Relaxed structures: Fm-3m NaF(100) on F-43m GaN(110)

4 cells of NaF(100) on 3 of GaN(110), with [001] along [001]; the film is strained by +4.9% and −1.1% in the plane and −0.4% along its normal. The learned potential PET-MAD placed the film on the substrate, for up to three pairs of terminations. DFT then relaxed up to 6 Å on each side of the interface, with the rest of the substrate held and the rest of the film rigid, and the same atoms of each slab alone.

The interface (32 F, 36 Ga, 36 N and 32 Na atoms), relaxed in r2SCAN+rVV10:
136
Lattice="0 4.4965 0 -9.5386 0 0 0 0 50.4" pbc="T T F"
N -9.536 3.362 7.201
N -6.356 3.362 7.201
N -3.177 3.362 7.201
Ga -7.947 2.466 7.429
Ga -4.767 2.466 7.429
Ga -1.588 2.466 7.429
Ga -9.537 0.015 8.759
Ga -6.357 0.015 8.759
Ga -3.177 0.015 8.759
N -7.947 1.116 8.799
N -4.768 1.116 8.799
N -1.588 1.116 8.799
Ga -7.948 2.258 10.41
Ga -4.768 2.258 10.41
Ga -1.589 2.258 10.41
N -6.358 3.382 10.383
N -3.179 3.382 10.383
N 0.001 3.382 10.383
Ga -6.359 0 11.976
Ga -3.179 0 11.976
Ga 0 0 11.976
N -7.949 1.124 11.976
N -4.769 1.124 11.976
N -1.59 1.124 11.976
Ga -7.949 2.248 13.566
Ga -4.769 2.248 13.566
Ga -1.59 2.248 13.566
N -6.359 3.372 13.566
N -3.179 3.372 13.566
N 0 3.372 13.566
Ga -6.359 0 15.156
Ga -3.179 0 15.156
Ga 0 0 15.156
N -7.949 1.124 15.156
N -4.769 1.124 15.156
N -1.59 1.124 15.156
Ga -7.949 2.248 16.746
Ga -4.769 2.248 16.746
Ga -1.59 2.248 16.746
N -6.359 3.372 16.746
N -3.179 3.372 16.746
N 0 3.372 16.746
Ga -6.359 0 18.335
Ga -3.179 0 18.335
Ga 0 0 18.335
N -7.949 1.124 18.335
N -4.769 1.124 18.335
N -1.59 1.124 18.335
Ga -7.955 2.247 19.92
Ga -4.762 2.247 19.922
Ga -1.596 2.244 19.931
N -6.36 3.363 19.91
N -3.179 3.375 19.928
N -0.004 3.368 19.918
Ga -6.359 0.012 21.464
Ga -0.012 0.001 21.491
N -7.955 1.125 21.505
N -4.77 1.128 21.504
N -1.594 1.126 21.517
Ga -3.178 4.495 21.524
Ga -7.954 2.272 23.111
Ga -4.761 2.271 23.117
N -0.011 3.341 23.095
N -6.365 3.377 23.078
N -3.179 3.359 23.129
Ga -1.61 2.224 23.168
Ga -6.354 0.271 24.394
Ga -9.535 0.179 24.464
Ga -3.212 0.109 24.623
N -7.962 1.14 24.698
N -1.593 1.062 24.711
N -4.772 1.159 24.673
F -3.527 3.939 26.447
Na -8.821 1.82 27.046
Na -3.974 1.809 26.988
F -8.847 4.056 27.172
F -6.31 1.855 27.433
Na -6.616 4.092 27.378
Na -1.521 4.112 27.365
F -1.633 1.867 27.545
F -4.026 1.812 29.546
F -8.759 1.817 29.577
Na -6.401 1.827 29.624
Na -8.828 4.064 29.552
F -6.37 4.076 29.597
Na -3.996 4.061 29.644
Na -1.627 1.832 29.674
F -1.667 4.083 29.653
Na -8.786 1.816 31.868
F -6.402 1.819 31.894
Na -4.031 1.815 31.878
F -1.647 1.821 31.915
F -8.794 4.065 31.864
Na -6.421 4.068 31.881
F -4.03 4.064 31.887
Na -1.634 4.069 31.908
F -8.801 1.815 34.166
Na -6.417 1.815 34.166
F -4.032 1.815 34.166
Na -1.647 1.815 34.166
Na -8.801 4.063 34.166
F -6.417 4.063 34.166
Na -4.032 4.063 34.166
F -1.647 4.063 34.166
Na -8.801 1.815 36.431
F -6.417 1.815 36.431
Na -4.032 1.815 36.431
F -1.647 1.815 36.431
F -8.801 4.063 36.431
Na -6.417 4.063 36.431
F -4.032 4.063 36.431
Na -1.647 4.063 36.431
F -8.801 1.815 38.694
Na -6.417 1.815 38.694
F -4.032 1.815 38.694
Na -1.647 1.815 38.694
Na -8.801 4.063 38.694
F -6.417 4.063 38.694
Na -4.032 4.063 38.694
F -1.647 4.063 38.694
Na -8.793 1.818 40.975
F -6.413 1.819 40.971
Na -4.024 1.818 40.975
F -1.644 1.819 40.971
F -8.798 4.067 40.971
Na -6.409 4.066 40.975
F -4.029 4.067 40.971
Na -1.639 4.066 40.975
Na -6.417 1.813 43.239
Na -1.647 1.813 43.239
Na -8.801 4.062 43.239
Na -4.032 4.062 43.239
F -8.801 1.815 43.27
F -4.032 1.815 43.27
F -6.417 4.063 43.27
F -1.647 4.063 43.27

The strained slab of Fm-3m NaF(100) alone (32 F and 32 Na atoms), relaxed in r2SCAN+rVV10:
64
Lattice="0 4.4965 0 -9.5386 0 0 0 0 30.24" pbc="T T F"
F -6.467 1.755 7.139
F -1.698 1.755 7.141
F -8.852 4.002 7.143
F -4.08 4.005 7.142
Na -8.853 1.755 7.173
Na -4.082 1.758 7.172
Na -6.467 4.005 7.174
Na -1.701 4.003 7.172
F -8.848 1.755 9.443
Na -6.468 1.757 9.44
F -4.085 1.759 9.443
Na -1.7 1.758 9.437
Na -8.852 4.005 9.438
F -6.464 4.006 9.445
Na -4.084 4.008 9.442
F -1.697 4.005 9.442
Na -8.852 1.758 11.719
F -6.47 1.757 11.722
Na -4.083 1.758 11.722
F -1.699 1.758 11.718
F -8.855 4.003 11.721
Na -6.465 4.006 11.723
F -4.083 4.007 11.721
Na -1.69 4.006 11.719
F -8.855 1.759 13.997
Na -6.47 1.759 13.997
F -4.086 1.759 13.997
Na -1.701 1.759 13.997
Na -8.855 4.008 13.997
F -6.47 4.008 13.997
Na -4.086 4.008 13.997
F -1.701 4.008 13.997
Na -8.855 1.759 16.261
F -6.47 1.759 16.261
Na -4.086 1.759 16.261
F -1.701 1.759 16.261
F -8.855 4.008 16.261
Na -6.47 4.008 16.261
F -4.086 4.008 16.261
Na -1.701 4.008 16.261
F -8.855 1.759 18.525
Na -6.47 1.759 18.525
F -4.086 1.759 18.525
Na -1.701 1.759 18.525
Na -8.855 4.008 18.525
F -6.47 4.008 18.525
Na -4.086 4.008 18.525
F -1.701 4.008 18.525
Na -8.847 1.762 20.806
F -6.467 1.763 20.802
Na -4.078 1.762 20.806
F -1.698 1.763 20.802
F -8.852 4.012 20.802
Na -6.463 4.01 20.806
F -4.083 4.012 20.802
Na -1.693 4.01 20.806
F -8.855 1.759 23.101
Na -6.471 1.758 23.07
F -4.086 1.759 23.101
Na -1.701 1.758 23.07
Na -8.855 4.006 23.07
F -6.471 4.007 23.101
Na -4.086 4.006 23.07
F -1.701 4.007 23.101
